Relaxed structures from a DFT study of Ar on Al's site at the 1/2⟨110⟩ edge dislocation in Al (Fm-3m)

They can include metastable forms and reference structures, such as a clean host or a free molecule. Learned potentials proposed many of the starting structures, and made any amorphous part.

The defect in the dipole's cell (Al743Ar), relaxed in PBEsol with the first 502 atoms held:
744
Lattice="44.2214 0 0 0.0733 27.8419 2.4589 0 0 9.8355" pbc="T T T"
Al 5.705 1.381 0.748
Al 17.616 1.38 0.744
Al 8.663 1.494 0.717
Al 11.652 1.538 0.703
Al 14.649 1.497 0.713
Al 35.269 0.74 0.849
Al 29.39 0.795 0.841
Al 38.201 0.826 0.834
Al 26.454 0.918 0.82
Al 41.128 0.952 0.814
Al 23.516 1.069 0.798
Al 44.054 1.094 0.795
Al 2.763 1.239 0.775
Al 20.571 1.227 0.774
Al 29.549 7.71 0.784
Al 26.724 7.805 0.781
Al 23.913 7.932 0.781
Al 43.688 7.966 0.775
Al 2.254 8.104 0.787
Al 21.132 8.079 0.795
Al 18.395 8.247 0.841
Al 4.997 8.258 0.827
Al 32.329 0.727 0.852
Al 7.69 8.405 0.917
Al 15.707 8.394 0.939
Al 10.361 8.413 1.019
Al 13.035 8.398 1.031
Al 7.086 3.719 1.524
Al 16.238 3.718 1.517
Al 10.112 3.793 1.476
Al 13.195 3.79 1.47
Al 33.798 3.027 1.644
Al 27.994 3.139 1.628
Al 30.898 3.052 1.641
Al 36.697 3.073 1.636
Al 39.597 3.172 1.621
Al 25.085 3.265 1.61
Al 42.499 3.298 1.605
Al 1.188 3.435 1.587
Al 22.164 3.411 1.589
Al 4.118 3.578 1.564
Al 19.221 3.568 1.561
Al 25.406 10.202 1.598
Al 22.637 10.352 1.61
Al 3.505 10.539 1.625
Al 19.889 10.521 1.634
Al 22.864 17.443 1.628
Al 20.097 17.596 1.641
Al 6.101 17.719 1.649
Al 17.312 17.719 1.646
Al 8.904 17.8 1.65
Al 11.71 17.828 1.65
Al 14.514 17.8 1.649
Al 6.241 10.697 1.658
Al 17.155 10.689 1.668
Al 8.977 10.79 1.696
Al 11.7 10.8 1.716
Al 14.421 10.78 1.704
Al 11.655 6.036 2.095
Al 8.524 6.027 2.199
Al 14.783 6.018 2.173
Al 5.454 5.922 2.335
Al 17.883 5.912 2.322
Al 32.364 5.342 2.441
Al 29.497 5.393 2.436
Al 35.23 5.352 2.439
Al 38.097 5.42 2.431
Al 26.625 5.492 2.425
Al 40.967 5.527 2.42
Al 23.745 5.62 2.411
Al 43.842 5.652 2.407
Al 2.512 5.784 2.388
Al 20.845 5.761 2.386
Al 24.095 12.63 2.425
Al 21.346 12.799 2.448
Al 24.37 19.717 2.442
Al 1.468 26.739 2.443
Al 22.008 26.727 2.445
Al 4.394 26.88 2.424
Al 19.069 26.879 2.423
Al 7.321 27.003 2.404
Al 16.133 27.007 2.401
Al 4.802 12.976 2.467
Al 18.598 12.964 2.473
Al 7.563 13.094 2.491
Al 10.326 13.146 2.512
Al 13.083 13.143 2.515
Al 15.841 13.085 2.497
Al 21.592 19.866 2.459
Al 4.633 19.992 2.464
Al 18.784 19.995 2.46
Al 7.463 20.091 2.46
Al 10.297 20.148 2.455
Al 13.13 20.15 2.454
Al 15.961 20.096 2.456
Al 27.911 26.417 2.5
Al 24.955 26.569 2.469
Al 42.76 26.595 2.463
Al 22.045 1.147 3.245
Al 1.297 1.166 3.244
Al 4.233 1.311 3.221
Al 19.095 1.305 3.219
Al 7.181 1.444 3.191
Al 16.135 1.446 3.186
Al 10.153 1.526 3.166
Al 13.155 1.528 3.164
Al 28.135 7.753 3.241
Al 25.316 7.866 3.239
Al 0.865 8.034 3.237
Al 22.517 8.003 3.244
Al 33.799 0.723 3.311
Al 30.859 0.752 3.307
Al 36.736 0.776 3.302
Al 27.922 0.852 3.29
Al 39.665 0.886 3.283
Al 24.986 0.992 3.268
Al 42.591 1.023 3.263
Al 3.632 8.179 3.261
Al 19.757 8.16 3.271
Al 6.349 8.34 3.325
Al 17.047 8.333 3.343
Al 22.78 15.08 3.26
Al 20.027 15.244 3.281
Al 6.145 15.385 3.292
Al 17.263 15.379 3.293
Al 8.927 15.467 3.3
Al 11.709 15.494 3.305
Al 14.488 15.464 3.302
Al 26.151 21.96 3.344
Al 23.22 22.108 3.301
Al 3.112 22.243 3.283
Al 20.329 22.245 3.282
Al 5.983 22.359 3.272
Al 8.851 22.444 3.263
Al 14.583 22.448 3.261
Al 17.453 22.364 3.269
Al 11.717 22.477 3.258
Al 9.027 8.428 3.433
Al 11.697 8.394 3.499
Al 14.37 8.41 3.452
Al 11.652 3.796 3.923
Al 2.65 3.506 4.036
Al 20.697 3.488 4.035
Al 17.735 3.647 4
Al 5.596 3.651 4.005
Al 8.59 3.769 3.958
Al 14.726 3.768 3.95
Al 32.348 3.03 4.102
Al 35.247 3.042 4.1
Al 29.447 3.089 4.094
Al 38.147 3.118 4.088
Al 26.541 3.199 4.078
Al 41.047 3.233 4.072
Al 23.627 3.337 4.059
Al 43.952 3.366 4.055
Al 26.798 10.138 4.054
Al 24.019 10.274 4.062
Al 21.261 10.434 4.079
Al 2.13 10.458 4.072
Al 4.874 10.62 4.099
Al 18.521 10.609 4.109
Al 15.787 10.747 4.146
Al 7.609 10.757 4.136
Al 24.239 17.359 4.075
Al 21.483 17.522 4.095
Al 4.702 17.663 4.107
Al 18.706 17.662 4.103
Al 7.502 17.765 4.108
Al 10.307 17.821 4.109
Al 13.113 17.821 4.108
Al 15.914 17.766 4.107
Al 24.828 24.307 4.126
Al 1.567 24.467 4.101
Al 21.895 24.46 4.102
Al 4.472 24.598 4.084
Al 18.979 24.6 4.082
Al 7.372 24.71 4.068
Al 16.072 24.715 4.065
Al 10.271 24.779 4.057
Al 13.17 24.782 4.056
Al 10.341 10.801 4.169
Al 13.059 10.794 4.173
Al 10.096 6.039 4.586
Al 13.213 6.032 4.57
Al 6.968 5.985 4.738
Al 16.353 5.978 4.715
Al 19.376 5.836 4.822
Al 3.973 5.853 4.828
Al 11.724 27.094 4.846
Al 33.797 5.339 4.899
Al 28.062 5.438 4.89
Al 30.931 5.361 4.898
Al 36.663 5.38 4.894
Al 39.532 5.47 4.885
Al 25.187 5.554 4.878
Al 42.403 5.588 4.873
Al 1.063 5.718 4.858
Al 22.299 5.689 4.859
Al 25.473 12.552 4.875
Al 22.72 12.714 4.894
Al 3.424 12.899 4.914
Al 19.973 12.884 4.919
Al 6.181 13.042 4.938
Al 17.221 13.032 4.944
Al 22.986 19.793 4.912
Al 20.191 19.933 4.919
Al 6.047 20.046 4.921
Al 17.374 20.05 4.917
Al 8.88 20.126 4.916
Al 14.546 20.129 4.914
Al 11.713 20.156 4.913
Al 26.432 26.49 4.943
Al 23.481 26.648 4.915
Al 44.226 26.667 4.911
Al 2.931 26.811 4.892
Al 20.538 26.804 4.893
Al 5.857 26.946 4.872
Al 17.601 26.947 4.871
Al 8.787 27.05 4.854
Al 14.664 27.054 4.852
Al 8.945 13.128 4.961
Al 14.462 13.121 4.967
Al 11.705 13.151 4.976
Al 29.393 26.355 4.975
Al 8.663 1.494 5.635
Al 11.652 1.538 5.621
Al 14.649 1.497 5.631
Al 26.454 0.919 5.738
Al 41.128 0.952 5.732
Al 23.516 1.069 5.716
Al 44.054 1.094 5.713
Al 2.763 1.239 5.692
Al 20.571 1.227 5.692
Al 5.705 1.381 5.666
Al 17.616 1.38 5.662
Al 29.549 7.71 5.702
Al 26.724 7.805 5.698
Al 23.913 7.932 5.698
Al 43.688 7.966 5.693
Al 2.254 8.104 5.704
Al 21.132 8.079 5.712
Al 4.997 8.258 5.745
Al 24.154 14.994 5.707
Al 21.405 15.164 5.73
Al 4.758 15.325 5.746
Al 18.647 15.317 5.747
Al 21.772 22.178 5.749
Al 4.548 22.304 5.736
Al 18.89 22.308 5.734
Al 7.418 22.407 5.726
Al 16.018 22.412 5.723
Al 10.284 22.468 5.719
Al 13.15 22.47 5.718
Al 32.329 0.727 5.77
Al 35.269 0.74 5.767
Al 29.39 0.795 5.759
Al 38.201 0.826 5.752
Al 18.395 8.247 5.759
Al 7.69 8.405 5.835
Al 7.536 15.433 5.756
Al 15.876 15.428 5.757
Al 10.318 15.488 5.762
Al 13.099 15.486 5.763
Al 24.678 22.036 5.776
Al 10.361 8.413 5.937
Al 13.035 8.397 5.948
Al 15.707 8.394 5.856
Al 7.086 3.719 6.442
Al 16.238 3.718 6.435
Al 10.112 3.792 6.393
Al 13.195 3.789 6.388
Al 27.994 3.139 6.546
Al 39.597 3.172 6.539
Al 25.085 3.265 6.528
Al 42.499 3.298 6.522
Al 1.188 3.435 6.505
Al 22.164 3.411 6.507
Al 4.118 3.578 6.481
Al 19.221 3.568 6.479
Al 25.406 10.202 6.516
Al 22.637 10.352 6.528
Al 3.505 10.539 6.543
Al 22.864 17.443 6.545
Al 20.435 24.532 6.55
Al 5.922 24.658 6.534
Al 17.525 24.662 6.532
Al 8.822 24.752 6.52
Al 11.72 24.79 6.514
Al 14.621 24.756 6.518
Al 33.798 3.027 6.561
Al 30.898 3.052 6.558
Al 36.697 3.073 6.554
Al 19.889 10.521 6.552
Al 6.241 10.697 6.576
Al 17.155 10.689 6.586
Al 8.977 10.79 6.614
Al 11.7 10.8 6.634
Al 14.421 10.78 6.622
Al 20.097 17.596 6.559
Al 6.101 17.719 6.567
Al 17.312 17.719 6.564
Al 8.904 17.8 6.567
Al 11.71 17.828 6.567
Al 14.514 17.8 6.566
Al 26.307 24.227 6.601
Al 23.359 24.385 6.572
Al 3.02 24.534 6.551
Al 11.655 6.036 7.013
Al 8.525 6.027 7.116
Al 14.782 6.018 7.09
Al 17.883 5.912 7.24
Al 38.097 5.42 7.349
Al 26.625 5.492 7.343
Al 40.967 5.527 7.338
Al 23.745 5.62 7.328
Al 43.842 5.652 7.325
Al 2.512 5.784 7.306
Al 20.845 5.761 7.304
Al 5.454 5.922 7.253
Al 24.095 12.63 7.343
Al 4.394 26.88 7.342
Al 19.069 26.879 7.341
Al 7.321 27.003 7.321
Al 16.133 27.007 7.319
Al 10.255 27.081 7.307
Al 13.195 27.084 7.307
Al 32.364 5.342 7.358
Al 29.497 5.393 7.354
Al 35.23 5.352 7.356
Al 21.346 12.799 7.365
Al 4.802 12.976 7.385
Al 18.598 12.964 7.391
Al 7.563 13.094 7.408
Al 10.326 13.146 7.43
Al 13.083 13.143 7.433
Al 15.841 13.085 7.415
Al 24.37 19.717 7.36
Al 21.592 19.866 7.376
Al 4.633 19.992 7.382
Al 18.784 19.995 7.377
Al 7.463 20.091 7.377
Al 10.297 20.148 7.373
Al 13.13 20.15 7.372
Al 15.961 20.096 7.374
Al 27.911 26.417 7.418
Al 24.955 26.569 7.387
Al 42.76 26.595 7.38
Al 1.468 26.739 7.361
Al 22.008 26.727 7.363
Al 4.233 1.311 8.139
Al 19.095 1.305 8.136
Al 7.181 1.444 8.108
Al 16.135 1.446 8.104
Al 10.153 1.526 8.083
Al 13.154 1.528 8.081
Al 33.799 0.723 8.229
Al 30.859 0.752 8.224
Al 36.736 0.776 8.219
Al 27.922 0.852 8.207
Al 39.665 0.886 8.2
Al 24.986 0.992 8.185
Al 42.591 1.023 8.18
Al 22.045 1.147 8.163
Al 1.297 1.166 8.161
Al 28.135 7.753 8.158
Al 25.316 7.866 8.156
Al 0.865 8.034 8.155
Al 22.518 8.003 8.161
Al 3.632 8.179 8.178
Al 19.757 8.159 8.188
Al 6.349 8.34 8.242
Al 22.78 15.08 8.178
Al 20.027 15.244 8.198
Al 6.145 15.385 8.21
Al 17.263 15.379 8.211
Al 8.927 15.467 8.218
Al 11.709 15.494 8.223
Al 14.488 15.464 8.22
Al 23.22 22.108 8.219
Al 3.112 22.243 8.201
Al 20.329 22.245 8.2
Al 5.983 22.359 8.19
Al 8.851 22.444 8.18
Al 14.583 22.448 8.178
Al 17.453 22.364 8.187
Al 11.717 22.477 8.176
Al 17.047 8.334 8.26
Al 26.151 21.96 8.262
Al 9.026 8.428 8.35
Al 11.697 8.394 8.416
Al 14.37 8.41 8.369
Al 11.652 3.796 8.841
Al 17.735 3.647 8.917
Al 5.597 3.651 8.922
Al 8.59 3.769 8.875
Al 14.726 3.768 8.867
Al 32.348 3.03 9.02
Al 35.247 3.042 9.017
Al 29.447 3.089 9.011
Al 38.147 3.118 9.005
Al 26.541 3.199 8.996
Al 41.047 3.233 8.989
Al 23.627 3.337 8.976
Al 43.952 3.366 8.972
Al 2.649 3.506 8.953
Al 20.697 3.488 8.953
Al 26.798 10.138 8.971
Al 24.019 10.274 8.979
Al 21.261 10.434 8.996
Al 2.13 10.458 8.99
Al 4.874 10.62 9.017
Al 18.522 10.609 9.026
Al 24.239 17.359 8.993
Al 21.483 17.522 9.012
Al 4.702 17.663 9.024
Al 18.706 17.662 9.021
Al 7.502 17.765 9.025
Al 10.307 17.821 9.026
Al 13.113 17.821 9.025
Al 15.914 17.766 9.024
Al 24.828 24.307 9.044
Al 1.567 24.467 9.018
Al 21.895 24.46 9.019
Al 4.472 24.598 9.001
Al 18.979 24.6 8.999
Al 7.372 24.71 8.985
Al 16.072 24.715 8.983
Al 10.271 24.779 8.975
Al 13.17 24.782 8.974
Al 15.787 10.747 9.063
Al 7.609 10.757 9.053
Al 10.341 10.801 9.086
Al 13.059 10.794 9.09
Al 10.095 6.039 9.503
Al 13.213 6.032 9.488
Al 16.352 5.978 9.631
Al 19.376 5.836 9.739
Al 3.973 5.853 9.745
Al 6.968 5.985 9.654
Al 33.797 5.339 9.816
Al 28.062 5.438 9.807
Al 30.931 5.361 9.815
Al 36.663 5.38 9.811
Al 39.532 5.47 9.802
Al 25.187 5.554 9.795
Al 42.403 5.588 9.79
Al 1.063 5.718 9.775
Al 22.299 5.689 9.777
Al 25.473 12.552 9.792
Al 22.72 12.714 9.812
Al 3.424 12.899 9.832
Al 19.973 12.884 9.837
Al 22.986 19.793 9.829
Al 20.191 19.933 9.836
Al 6.047 20.046 9.838
Al 17.374 20.05 9.834
Al 8.88 20.126 9.833
Al 14.546 20.129 9.831
Al 11.713 20.156 9.83
Al 23.481 26.648 9.833
Al 44.226 26.667 9.828
Al 2.931 26.811 9.81
Al 20.538 26.804 9.81
Al 5.857 26.946 9.79
Al 17.601 26.948 9.788
Al 8.787 27.05 9.771
Al 11.724 27.094 9.764
Al 14.664 27.054 9.77
Al 6.181 13.042 9.855
Al 17.221 13.032 9.861
Al 8.945 13.128 9.878
Al 14.462 13.122 9.884
Al 11.705 13.151 9.893
Al 29.393 26.355 9.893
Al 26.432 26.49 9.86
Al 24.154 14.994 10.624
Al 21.405 15.164 10.648
Al 7.418 22.407 10.643
Al 16.018 22.412 10.64
Al 10.284 22.468 10.636
Al 13.15 22.47 10.635
Al 4.758 15.325 10.664
Al 18.647 15.317 10.664
Al 7.536 15.433 10.673
Al 15.876 15.428 10.674
Al 10.318 15.488 10.68
Al 13.099 15.486 10.681
Al 24.677 22.036 10.693
Al 21.772 22.178 10.667
Al 4.548 22.304 10.654
Al 18.89 22.308 10.651
Al 17.525 24.662 11.449
Al 8.822 24.751 11.437
Al 11.72 24.79 11.431
Al 14.621 24.756 11.435
Al 26.307 24.227 11.519
Al 23.359 24.385 11.489
Al 3.02 24.534 11.468
Al 20.435 24.532 11.468
Al 5.922 24.658 11.452
Al 10.255 27.081 12.225
Al 13.195 27.084 12.224
Al 32.377 7.657 0.787
Al 35.21 7.664 0.783
Al 38.048 7.726 0.777
Al 40.878 7.83 0.776
Al 31.053 17.026 1.528
Al 33.716 17.016 1.508
Ar 36.556 17.151 1.535
Al 30.989 10.007 1.591
Al 33.79 9.979 1.587
Al 36.601 9.996 1.589
Al 28.193 10.083 1.593
Al 39.412 10.094 1.588
Al 42.201 10.228 1.595
Al 0.754 10.377 1.604
Al 28.331 17.11 1.564
Al 39.393 17.123 1.597
Al 25.607 17.273 1.602
Al 42.056 17.286 1.616
Al 0.564 17.452 1.636
Al 3.317 17.599 1.645
Al 32.454 19.425 2.202
Al 35.134 19.639 2.18
Al 29.786 19.41 2.287
Al 37.88 19.623 2.312
Al 32.402 12.326 2.393
Al 35.18 12.291 2.397
Al 37.976 12.341 2.404
Al 29.622 12.374 2.401
Al 26.853 12.481 2.409
Al 40.748 12.499 2.41
Al 43.519 12.647 2.425
Al 2.051 12.813 2.443
Al 27.1 19.546 2.391
Al 40.571 19.563 2.418
Al 43.283 19.727 2.451
Al 1.833 19.869 2.465
Al 30.863 26.32 2.531
Al 33.854 26.298 2.542
Al 36.86 26.34 2.524
Al 39.823 26.457 2.493
Al 30.961 7.677 3.244
Al 33.794 7.656 3.245
Al 36.629 7.692 3.243
Al 39.464 7.777 3.236
Al 42.288 7.895 3.232
Al 36.562 14.604 3.234
Al 31.041 14.685 3.184
Al 33.816 14.676 3.164
Al 28.276 14.765 3.208
Al 39.306 14.788 3.203
Al 25.525 14.909 3.234
Al 42.085 14.924 3.236
Al 0.622 15.088 3.264
Al 3.377 15.252 3.281
Al 41.539 21.984 3.336
Al 0.233 22.116 3.301
Al 29.178 21.824 3.455
Al 38.547 21.925 3.465
Al 32.281 21.792 3.586
Al 35.391 21.871 3.622
Al 32.39 9.986 4.049
Al 40.809 10.158 4.049
Al 32.42 17.027 3.979
Al 29.702 17.055 4.003
Al 26.972 17.185 4.044
Al 29.589 10.038 4.051
Al 35.198 9.989 4.05
Al 38.005 10.046 4.052
Al 43.591 10.299 4.056
Al 35.133 16.98 4.081
Al 37.956 17.052 4.112
Al 40.686 17.211 4.069
Al 43.405 17.369 4.086
Al 1.933 17.528 4.102
Al 42.872 24.329 4.122
Al 30.792 24.046 4.214
Al 33.824 24.053 4.244
Al 36.929 24.093 4.21
Al 27.79 24.15 4.164
Al 39.942 24.202 4.168
Al 33.804 19.432 4.634
Al 36.485 19.377 4.63
Al 31.123 19.41 4.699
Al 33.792 12.313 4.847
Al 28.449 19.462 4.804
Al 39.188 19.51 4.809
Al 31.013 12.343 4.853
Al 36.578 12.33 4.862
Al 28.237 12.421 4.863
Al 39.364 12.428 4.858
Al 42.134 12.57 4.872
Al 0.673 12.731 4.892
Al 25.743 19.635 4.882
Al 41.903 19.66 4.904
Al 0.436 19.8 4.92
Al 3.23 19.935 4.926
Al 41.296 26.525 4.941
Al 32.354 26.3 5.001
Al 35.361 26.308 4.989
Al 38.346 26.393 4.973
Al 32.42 14.667 5.627
Al 32.378 7.66 5.703
Al 35.211 7.665 5.704
Al 38.048 7.725 5.699
Al 40.877 7.834 5.692
Al 35.175 14.639 5.674
Al 29.657 14.716 5.654
Al 37.949 14.7 5.692
Al 26.902 14.832 5.681
Al 40.71 14.843 5.676
Al 43.467 15.006 5.709
Al 1.997 15.174 5.732
Al 1.674 22.182 5.75
Al 27.644 21.884 5.846
Al 40.06 21.911 5.847
Al 43.003 22.053 5.774
Al 30.736 21.795 5.997
Al 36.968 21.8 5.96
Al 33.831 21.796 6.055
Al 31.073 17.028 6.442
Al 33.786 17.014 6.438
Al 30.987 10.005 6.506
Al 33.794 9.982 6.505
Al 36.601 10.002 6.509
Al 28.191 10.081 6.51
Al 39.407 10.098 6.505
Al 42.204 10.225 6.508
Al 0.756 10.373 6.521
Al 36.533 17.022 6.456
Al 28.342 17.11 6.484
Al 39.303 17.119 6.49
Al 25.608 17.273 6.52
Al 42.027 17.286 6.532
Al 0.548 17.451 6.553
Al 3.315 17.599 6.563
Al 29.285 24.085 6.647
Al 38.425 24.102 6.644
Al 41.403 24.251 6.605
Al 0.111 24.399 6.57
Al 32.312 24.036 6.695
Al 35.393 24.05 6.67
Al 32.471 19.408 7.122
Al 35.156 19.446 7.073
Al 29.792 19.41 7.206
Al 37.835 19.419 7.159
Al 32.401 12.318 7.31
Al 35.187 12.313 7.311
Al 29.623 12.37 7.316
Al 37.968 12.376 7.316
Al 26.854 12.481 7.327
Al 40.753 12.486 7.325
Al 43.518 12.642 7.339
Al 27.105 19.546 7.308
Al 40.523 19.558 7.329
Al 2.05 12.815 7.361
Al 43.266 19.728 7.371
Al 1.826 19.869 7.381
Al 36.858 26.336 7.434
Al 39.816 26.445 7.411
Al 30.867 26.316 7.451
Al 33.865 26.289 7.45
Al 42.286 7.895 8.15
Al 33.781 14.649 8.084
Al 31.026 14.676 8.094
Al 36.56 14.695 8.147
Al 28.276 14.768 8.127
Al 39.348 14.761 8.122
Al 42.102 14.912 8.148
Al 30.962 7.678 8.161
Al 33.793 7.65 8.162
Al 36.63 7.688 8.16
Al 39.465 7.771 8.153
Al 25.525 14.91 8.151
Al 0.624 15.092 8.18
Al 3.379 15.253 8.197
Al 0.229 22.116 8.218
Al 41.532 21.968 8.263
Al 29.181 21.823 8.375
Al 38.495 21.813 8.371
Al 32.297 21.781 8.494
Al 35.359 21.836 8.464
Al 35.127 17.033 8.811
Al 37.943 17.064 8.83
Al 32.411 17.006 8.886
Al 29.7 17.059 8.923
Al 29.587 10.035 8.967
Al 32.388 9.981 8.964
Al 35.192 9.983 8.965
Al 38.009 10.041 8.964
Al 40.811 10.15 8.964
Al 43.593 10.296 8.972
Al 26.971 17.187 8.96
Al 40.679 17.183 8.967
Al 43.402 17.374 9.004
Al 1.932 17.529 9.016
Al 42.868 24.323 9.042
Al 30.793 24.043 9.132
Al 36.917 24.077 9.109
Al 27.789 24.15 9.08
Al 39.911 24.163 9.073
Al 33.842 24.053 9.151
Al 36.502 19.571 9.527
Al 31.14 19.4 9.612
Al 33.836 19.398 9.577
Al 39.164 19.416 9.748
Al 28.453 19.465 9.719
Al 31.012 12.336 9.77
Al 33.788 12.305 9.766
Al 36.577 12.305 9.762
Al 28.238 12.422 9.779
Al 39.369 12.417 9.776
Al 42.138 12.56 9.791
Al 0.674 12.731 9.809
Al 25.745 19.635 9.799
Al 41.885 19.644 9.814
Al 0.434 19.802 9.836
Al 3.23 19.935 9.842
Al 32.358 26.298 9.914
Al 35.365 26.304 9.906
Al 38.342 26.387 9.881
Al 41.291 26.517 9.851
Al 35.148 14.598 10.541
Al 32.393 14.653 10.549
Al 37.973 14.639 10.563
Al 29.652 14.717 10.575
Al 26.898 14.834 10.597
Al 40.732 14.829 10.597
Al 43.473 15.004 10.631
Al 2.001 15.174 10.649
Al 42.998 22.045 10.691
Al 1.674 22.182 10.667
Al 27.644 21.884 10.764
Al 40.027 21.876 10.755
Al 30.746 21.79 10.909
Al 33.804 21.828 10.947
Al 36.925 21.914 10.896
Al 41.395 24.246 11.508
Al 0.108 24.397 11.487
Al 32.305 24.047 11.612
Al 29.282 24.083 11.564
Al 35.361 24.077 11.613
Al 38.449 24.136 11.553
